Relaxed structures: amorphous Si oxynitride with 55% N

A learned potential made each cell by melting and quenching, and DFT then relaxed it at 0 K.

A cell of the glass, with its volume free (N34O27Si39), relaxed in r2SCAN+rVV10:
100
Lattice="10.7975 0 0 0 10.7975 0 0 0 10.7975" pbc="T T T"
Si 2.435 2.724 0.221
N 1.062 10.747 0.244
Si 0.793 7.392 0.291
Si 7.071 9.01 0.334
O 9.658 1.467 0.644
N 6.005 3.608 0.944
Si 4.968 6.973 0.966
Si 6.979 5.087 1.221
O 8.183 8.128 1.165
O 5.997 9.887 1.157
N 1.503 8.408 1.474
Si 10.068 4.943 1.625
N 10.729 6.562 1.568
Si 1.81 10.096 1.643
O 1.956 2.417 1.745
O 4.224 8.125 1.821
N 3.37 10.658 1.774
N 5.967 6.168 1.912
Si 8.916 1.109 2.087
Si 4.685 9.637 2.101
O 8.247 10.436 2.066
N 8.446 4.828 2.211
Si 6.121 2.764 2.43
O 4.914 1.802 2.57
N 7.76 2.202 2.576
Si 8.493 8.904 2.563
Si 0.468 7.769 2.73
N 0.212 4.026 2.796
Si 3.848 0.778 3.178
N 10.053 8.914 3.194
O 1.309 10.377 3.21
O 10.021 0.954 3.316
Si 1.517 2.808 3.257
Si 8.054 3.672 3.432
O 7.389 8.295 3.556
O 4.847 10.282 3.629
N 6.37 3.817 3.815
Si 10.663 10.378 3.969
N 2.783 1.771 4.056
O 1.167 7.408 4.158
Si 10.56 4.126 4.497
O 9.054 3.54 4.684
N 1.041 3.134 4.925
Si 7.427 7.539 4.989
O 10.456 5.58 5.193
O 7.256 5.899 5.165
Si 6.116 4.647 5.278
O 8.935 7.893 5.504
Si 0.851 6.619 5.552
Si 2.355 2.298 5.662
N 10.494 10.32 5.732
N 4.764 5.633 5.828
O 2.104 5.707 5.878
N 6.126 8.123 5.863
Si 9.897 8.813 6.415
O 3.929 9.975 6.368
N 3.483 3.319 6.461
Si 3.361 4.993 6.562
N 1.831 1.042 6.709
N 6.307 3.578 6.672
Si 5.5 6.831 6.79
N 0.395 7.609 6.918
Si 5.279 9.233 6.88
O 10.062 2.212 6.993
Si 0.177 0.804 7.059
Si 3.189 0.202 7.457
Si 4.84 2.709 7.504
O 6.403 10.108 7.615
N 9.039 9.275 7.764
N 4.374 1.217 7.925
Si 8.717 2.517 7.88
N 4.672 7.952 7.871
O 3.195 5.385 8.136
Si 6.65 4.398 8.178
N 6.312 6.098 8.164
Si 7.804 10.416 8.342
N 7.983 1.243 8.474
N 8.389 4.084 8.479
Si 0.34 7.108 8.59
O 2.456 9.968 8.597
N 0.061 0.428 8.786
N 5.394 3.553 8.984
N 9.474 6.728 9.086
Si 5.317 7.115 9.174
Si 9.183 8.471 9.254
Si 1.103 10.052 9.469
Si 8.923 5.204 9.711
Si 2.928 5.559 9.726
N 0.171 8.547 9.704
N 1.42 6.41 9.767
N 8.004 9.562 9.877
O 1.058 2.516 10.161
N 4.181 6.542 10.299
Si 0.094 1.216 10.394
O 7.561 5.503 10.533
O 6.045 7.888 10.482
Si 4.773 3.342 10.553
N 3.158 4.219 10.709
O 3.872 1.951 10.759
O 9.996 4.578 10.794
